Relaxed structures from a DFT study of CH3CNC adsorbed on Rh(111)

They can include metastable forms and reference structures, such as a clean host or a free molecule. Learned potentials proposed many of the starting structures, and made any amorphous part.

A slab (C3H3NRh64), relaxed in rev-vdW-DF2 with the first 32 atoms held:
71
Lattice="10.7803 0 0 -5.3901 9.336 0 0 0 25" pbc="T T F"
Rh 0 1.556 6
Rh 2.695 1.556 6
Rh 5.39 1.556 6
Rh 8.085 1.556 6
Rh -1.347 3.89 6
Rh 1.347 3.89 6
Rh 4.043 3.89 6
Rh 6.738 3.89 6
Rh -2.695 6.224 6
Rh 0 6.224 6
Rh 2.695 6.224 6
Rh 5.39 6.224 6
Rh -4.043 8.558 6
Rh -1.348 8.558 6
Rh 1.348 8.558 6
Rh 4.043 8.558 6
Rh 1.347 0.778 8.2
Rh 4.043 0.778 8.2
Rh 6.738 0.778 8.2
Rh 9.433 0.778 8.2
Rh 0 3.112 8.2
Rh 2.695 3.112 8.2
Rh 5.39 3.112 8.2
Rh 8.085 3.112 8.2
Rh -1.347 5.446 8.2
Rh 1.347 5.446 8.2
Rh 4.043 5.446 8.2
Rh 6.738 5.446 8.2
Rh -2.695 7.78 8.2
Rh 0 7.78 8.2
Rh 2.695 7.78 8.2
Rh 5.39 7.78 8.2
Rh -2.697 4.684 10.348
Rh 2.69 4.68 10.348
Rh 2.688 0.003 10.367
Rh 5.387 0.021 10.382
Rh 8.079 0.002 10.37
Rh 1.346 2.339 10.364
Rh 4.05 2.332 10.368
Rh 6.722 2.33 10.363
Rh 9.424 2.34 10.366
Rh -0.005 4.683 10.358
Rh 5.386 4.673 10.352
Rh -1.353 7.02 10.366
Rh 1.344 7.018 10.365
Rh 4.044 6.996 10.376
Rh 6.726 6.995 10.381
Rh 5.385 9.335 10.367
Rh 2.659 1.549 12.535
Rh 8.105 1.542 12.536
Rh -0.009 1.554 12.528
Rh -1.331 3.903 12.533
Rh 1.315 3.901 12.531
Rh 3.937 3.872 12.523
Rh 6.831 3.859 12.52
Rh -0.011 6.241 12.528
Rh -2.661 6.255 12.532
Rh 2.642 6.258 12.527
Rh -4.064 8.544 12.538
Rh 4.05 8.539 12.541
Rh -1.354 8.591 12.536
Rh 1.337 8.59 12.543
Rh 5.38 6.211 12.705
Rh 5.385 1.58 12.806
C 5.394 4.5 13.735
C 5.328 2.392 14.623
N 5.351 3.711 14.83
H 4.367 0.85 15.744
H 6.128 0.808 15.815
C 5.262 1.488 15.81
H 5.237 2.072 16.742

A slab (C3H3NRh64), relaxed in rev-vdW-DF2 with the first 32 atoms held:
71
Lattice="10.7803 0 0 -5.3901 9.336 0 0 0 25" pbc="T T F"
Rh 0 1.556 6
Rh 2.695 1.556 6
Rh 5.39 1.556 6
Rh 8.085 1.556 6
Rh -1.347 3.89 6
Rh 1.347 3.89 6
Rh 4.043 3.89 6
Rh 6.738 3.89 6
Rh -2.695 6.224 6
Rh 0 6.224 6
Rh 2.695 6.224 6
Rh 5.39 6.224 6
Rh -4.043 8.558 6
Rh -1.348 8.558 6
Rh 1.348 8.558 6
Rh 4.043 8.558 6
Rh 1.347 0.778 8.2
Rh 4.043 0.778 8.2
Rh 6.738 0.778 8.2
Rh 9.433 0.778 8.2
Rh 0 3.112 8.2
Rh 2.695 3.112 8.2
Rh 5.39 3.112 8.2
Rh 8.085 3.112 8.2
Rh -1.347 5.446 8.2
Rh 1.347 5.446 8.2
Rh 4.043 5.446 8.2
Rh 6.738 5.446 8.2
Rh -2.695 7.78 8.2
Rh 0 7.78 8.2
Rh 2.695 7.78 8.2
Rh 5.39 7.78 8.2
Rh -2.7 4.68 10.348
Rh 2.693 4.684 10.348
Rh -0.003 0.021 10.382
Rh 2.689 0.002 10.37
Rh 5.385 -0.001 10.367
Rh 8.079 0.003 10.367
Rh -1.34 2.332 10.368
Rh 1.332 2.33 10.363
Rh 4.034 2.34 10.366
Rh 6.737 2.339 10.364
Rh -0.004 4.673 10.352
Rh 5.385 4.683 10.358
Rh -4.046 7.018 10.365
Rh -1.346 6.996 10.376
Rh 1.336 6.995 10.381
Rh 4.038 7.02 10.366
Rh 2.715 1.542 12.537
Rh 8.049 1.548 12.535
Rh 5.381 1.554 12.527
Rh -1.454 3.872 12.524
Rh 1.44 3.859 12.52
Rh 4.058 3.903 12.533
Rh 6.705 3.901 12.531
Rh 5.38 6.241 12.528
Rh -2.748 6.258 12.527
Rh 2.729 6.255 12.532
Rh -1.341 8.539 12.541
Rh 1.326 8.544 12.538
Rh -4.053 8.589 12.543
Rh 4.036 8.591 12.537
Rh -0.01 6.212 12.704
Rh -0.004 1.58 12.806
C 0.005 4.501 13.735
C -0.066 2.393 14.621
N -0.038 3.712 14.829
H 0.552 0.657 15.721
H 9.614 1.044 15.844
C -0.158 1.491 15.808
H 0.022 2.054 16.736

A slab (C3H3NRh64), relaxed in rev-vdW-DF2 with the first 32 atoms held:
71
Lattice="10.7803 0 0 -5.3901 9.336 0 0 0 25" pbc="T T F"
Rh 0 1.556 6
Rh 2.695 1.556 6
Rh 5.39 1.556 6
Rh 8.085 1.556 6
Rh -1.347 3.89 6
Rh 1.347 3.89 6
Rh 4.043 3.89 6
Rh 6.738 3.89 6
Rh -2.695 6.224 6
Rh 0 6.224 6
Rh 2.695 6.224 6
Rh 5.39 6.224 6
Rh -4.043 8.558 6
Rh -1.348 8.558 6
Rh 1.348 8.558 6
Rh 4.043 8.558 6
Rh 1.347 0.778 8.2
Rh 4.043 0.778 8.2
Rh 6.738 0.778 8.2
Rh 9.433 0.778 8.2
Rh 0 3.112 8.2
Rh 2.695 3.112 8.2
Rh 5.39 3.112 8.2
Rh 8.085 3.112 8.2
Rh -1.347 5.446 8.2
Rh 1.347 5.446 8.2
Rh 4.043 5.446 8.2
Rh 6.738 5.446 8.2
Rh -2.695 7.78 8.2
Rh 0 7.78 8.2
Rh 2.695 7.78 8.2
Rh 5.39 7.78 8.2
Rh 6.725 6.992 10.344
Rh 2.691 0.007 10.361
Rh 5.39 0.008 10.366
Rh 8.096 0.002 10.371
Rh -1.341 2.333 10.386
Rh 1.344 2.332 10.382
Rh 4.023 2.336 10.372
Rh 6.729 2.335 10.358
Rh -0.004 4.669 10.363
Rh 2.687 4.675 10.371
Rh 5.371 4.676 10.362
Rh 8.073 4.668 10.355
Rh -1.353 7.007 10.362
Rh 1.351 7.012 10.364
Rh 4.041 7.022 10.383
Rh 5.39 9.331 10.371
Rh 5.356 1.568 12.533
Rh 8.006 1.601 12.519
Rh -1.386 3.948 12.53
Rh 1.336 3.939 12.537
Rh 4.015 3.894 12.531
Rh 6.705 3.913 12.523
Rh -2.698 6.221 12.528
Rh 0.004 6.232 12.524
Rh 5.386 6.242 12.528
Rh 2.702 6.261 12.536
Rh -1.295 8.539 12.533
Rh 1.348 8.567 12.532
Rh -0.13 1.655 12.624
Rh -3.968 8.494 12.552
Rh 2.71 1.561 12.684
Rh 4.068 8.588 12.707
C 1.332 0.667 13.782
C 9.893 0.357 14.352
N 0.368 0.828 14.684
H 7.846 0.428 15.083
C 8.877 0.514 15.448
H 9.017 1.474 15.969
H 3.655 9.039 16.18

A slab (C3H3NRh64), relaxed in rev-vdW-DF2 with the first 32 atoms held:
71
Lattice="10.7803 0 0 -5.3901 9.336 0 0 0 25" pbc="T T F"
Rh 0 1.556 6
Rh 2.695 1.556 6
Rh 5.39 1.556 6
Rh 8.085 1.556 6
Rh -1.347 3.89 6
Rh 1.347 3.89 6
Rh 4.043 3.89 6
Rh 6.738 3.89 6
Rh -2.695 6.224 6
Rh 0 6.224 6
Rh 2.695 6.224 6
Rh 5.39 6.224 6
Rh -4.043 8.558 6
Rh -1.348 8.558 6
Rh 1.348 8.558 6
Rh 4.043 8.558 6
Rh 1.347 0.778 8.2
Rh 4.043 0.778 8.2
Rh 6.738 0.778 8.2
Rh 9.433 0.778 8.2
Rh 0 3.112 8.2
Rh 2.695 3.112 8.2
Rh 5.39 3.112 8.2
Rh 8.085 3.112 8.2
Rh -1.347 5.446 8.2
Rh 1.347 5.446 8.2
Rh 4.043 5.446 8.2
Rh 6.738 5.446 8.2
Rh -2.695 7.78 8.2
Rh 0 7.78 8.2
Rh 2.695 7.78 8.2
Rh 5.39 7.78 8.2
Rh 6.727 2.322 10.336
Rh 4.022 7.006 10.333
Rh -0.001 0.003 10.363
Rh 2.697 0.009 10.37
Rh 5.376 0.002 10.367
Rh 8.075 -0.001 10.359
Rh -1.352 2.34 10.364
Rh 1.355 2.345 10.363
Rh 4.044 2.357 10.384
Rh -2.699 4.676 10.37
Rh 0.004 4.674 10.37
Rh 2.709 4.668 10.38
Rh 5.381 4.666 10.361
Rh -1.364 6.998 10.386
Rh 1.336 6.997 10.367
Rh 6.734 7.001 10.374
Rh 0.005 1.566 12.525
Rh 2.708 1.585 12.539
Rh 5.399 1.555 12.526
Rh 8.09 1.55 12.523
Rh 6.804 3.841 12.53
Rh -1.294 3.877 12.537
Rh 1.371 3.903 12.543
Rh -0.027 6.224 12.543
Rh 2.687 6.246 12.523
Rh 5.362 6.315 12.537
Rh -4.038 8.622 12.541
Rh -1.366 8.551 12.537
Rh 1.337 8.561 12.529
Rh 4.034 8.58 12.523
Rh 4.074 3.919 12.805
Rh -2.72 6.215 12.757
C 6.546 5.346 13.809
C 4.713 4.284 14.653
N 5.847 4.945 14.883
H 3.773 2.721 15.77
C 3.903 3.813 15.818
H 2.893 4.25 15.774
H 4.389 4.091 16.764

A slab (C3H3NRh64), relaxed in rev-vdW-DF2 with the first 32 atoms held:
71
Lattice="10.7803 0 0 -5.3901 9.336 0 0 0 25" pbc="T T F"
Rh 0 1.556 6
Rh 2.695 1.556 6
Rh 5.39 1.556 6
Rh 8.085 1.556 6
Rh -1.347 3.89 6
Rh 1.347 3.89 6
Rh 4.043 3.89 6
Rh 6.738 3.89 6
Rh -2.695 6.224 6
Rh 0 6.224 6
Rh 2.695 6.224 6
Rh 5.39 6.224 6
Rh -4.043 8.558 6
Rh -1.348 8.558 6
Rh 1.348 8.558 6
Rh 4.043 8.558 6
Rh 1.347 0.778 8.2
Rh 4.043 0.778 8.2
Rh 6.738 0.778 8.2
Rh 9.433 0.778 8.2
Rh 0 3.112 8.2
Rh 2.695 3.112 8.2
Rh 5.39 3.112 8.2
Rh 8.085 3.112 8.2
Rh -1.347 5.446 8.2
Rh 1.347 5.446 8.2
Rh 4.043 5.446 8.2
Rh 6.738 5.446 8.2
Rh -2.695 7.78 8.2
Rh 0 7.78 8.2
Rh 2.695 7.78 8.2
Rh 5.39 7.78 8.2
Rh 2.692 0.004 10.363
Rh 5.384 0.019 10.388
Rh 8.079 0.016 10.371
Rh 10.772 0.007 10.359
Rh 1.343 2.336 10.37
Rh 4.04 2.346 10.366
Rh 6.736 2.347 10.361
Rh 9.419 2.338 10.37
Rh -0.003 4.663 10.369
Rh 2.699 4.666 10.366
Rh 5.381 4.66 10.372
Rh 8.085 4.666 10.362
Rh -1.351 7.002 10.36
Rh 1.347 7.006 10.361
Rh 4.039 7.004 10.368
Rh 6.732 6.999 10.362
Rh 2.655 1.549 12.53
Rh -0.012 1.563 12.538
Rh -1.336 3.912 12.528
Rh 1.358 3.89 12.536
Rh -2.691 6.242 12.535
Rh 0.001 6.217 12.527
Rh 2.694 6.219 12.528
Rh 5.376 6.28 12.532
Rh -1.367 8.533 12.528
Rh 1.343 8.516 12.524
Rh -4.049 8.567 12.528
Rh 4.035 8.57 12.534
Rh 5.32 1.492 12.561
Rh 8.116 1.526 12.651
Rh 4.033 3.882 12.689
Rh 6.724 4.003 12.661
C 6.778 2.32 13.788
C 5.283 3.777 14.257
N 5.732 2.433 14.597
H 4.809 5.689 15.161
C 5.151 4.683 15.443
H 6.117 4.763 15.97
H 4.423 4.239 16.145
